Relaxed structures: amorphous Si92Sr8 oxide

A learned potential made each cell by melting and quenching, and DFT then relaxed it at 0 K.

A cell of the glass, with its volume free (O67Si32Sr3), relaxed in r2SCAN+rVV10:
102
Lattice="11.519 0 0 0 11.519 0 0 0 11.519" pbc="T T T"
O 6.429 8.203 0.147
O 8.215 2.993 0.181
Si 8.043 8.228 0.196
Si 0.34 8.9 0.205
Si 1.966 3.963 0.311
O 1.829 0.472 0.442
Si 3.184 8.867 0.603
O 3.913 10.339 0.816
O 7.144 0.648 0.862
O 3.421 3.753 1.019
Si 4.469 2.495 1.083
Si 7.374 2.135 1.312
O 5.665 6.041 1.347
O 0.802 4.052 1.429
Si 2.928 0.004 1.512
O 5.921 2.915 1.622
O 8.471 8.873 1.608
O 0.202 9.068 1.81
O 3.819 1.263 1.973
O 2.689 8.322 2.05
O 8.32 2.491 2.566
O 2.101 10.734 2.667
O 7.734 5.147 2.796
Si 6.393 6.07 2.829
Si 1.507 9.216 2.755
Si 0.289 3.829 2.943
O 10.236 4.184 3.027
Si 7.66 8.983 3.031
O 6.786 7.628 3.125
O 6.721 10.315 3.205
O 0.743 2.301 3.325
Si 8.657 3.883 3.297
O 1.055 4.799 4.01
O 5.398 5.643 4.03
O 1.207 8.686 4.241
O 8.758 9.061 4.223
O 7.096 1.209 4.528
Si 6.425 11.274 4.524
O 3.321 7.161 4.653
O 4.845 11.482 4.722
O 2.328 0.645 4.804
Si 1.075 1.649 4.782
O 8.359 3.604 4.85
O 11.258 0.859 5.187
Si 4.311 5.968 5.206
O 3.358 4.637 5.315
Si 2.422 8.329 5.268
Si 1.771 4.416 5.424
O 3.243 9.672 5.474
Si 3.467 11.277 5.515
Si 7.633 2.339 5.627
Si 8.5 9.64 5.717
O 1.401 2.885 5.787
O 7.068 10.395 5.763
O 9.714 10.584 6.186
Si 10.167 0.616 6.334
O 8.897 1.566 6.334
O 6.578 2.879 6.639
O 1.148 5.335 6.615
O 4.852 6.377 6.656
O 1.851 7.872 6.741
O 8.462 8.392 6.749
O 10.812 7.159 7.002
O 3.448 0.116 7.068
Si 0.814 6.737 7.29
O 10.92 0.88 7.749
Si 9.583 7.872 7.764
Sr 6.114 4.733 7.962
Si 3.709 11.358 8.63
O 8.842 6.818 8.724
Sr 3.887 7.544 8.659
O 10.199 9.06 8.679
O 4.375 3.459 8.937
O 1.138 6.709 8.898
O 5.05 0.722 8.978
O 4.07 9.876 9.101
Si 10.292 1.143 9.205
O 2.438 0.525 9.403
O 9.425 2.482 9.354
O 9.26 11.432 9.52
Si 5.114 2.253 9.578
O 6.752 2.471 9.598
O 8.128 4.665 9.751
Si 9.686 9.946 9.925
Si 9.104 5.907 10.031
O 5.564 6.247 10.039
Si 8.134 3.075 10.122
O 10.65 5.378 10.081
O 11.491 1.056 10.254
Si 0.537 6.162 10.332
Si 1.545 1.203 10.548
O 8.32 9.311 10.528
O 1.775 2.788 10.749
Sr 6.049 10.839 10.875
O 1.764 5.353 10.988
O 10.829 9.916 11.046
O 4.644 1.848 11.121
O 1.862 9.185 11.229
O 8.706 6.794 11.347
O 0.049 7.386 11.263
O 4.009 7.707 11.405
Si 5.446 6.874 11.481
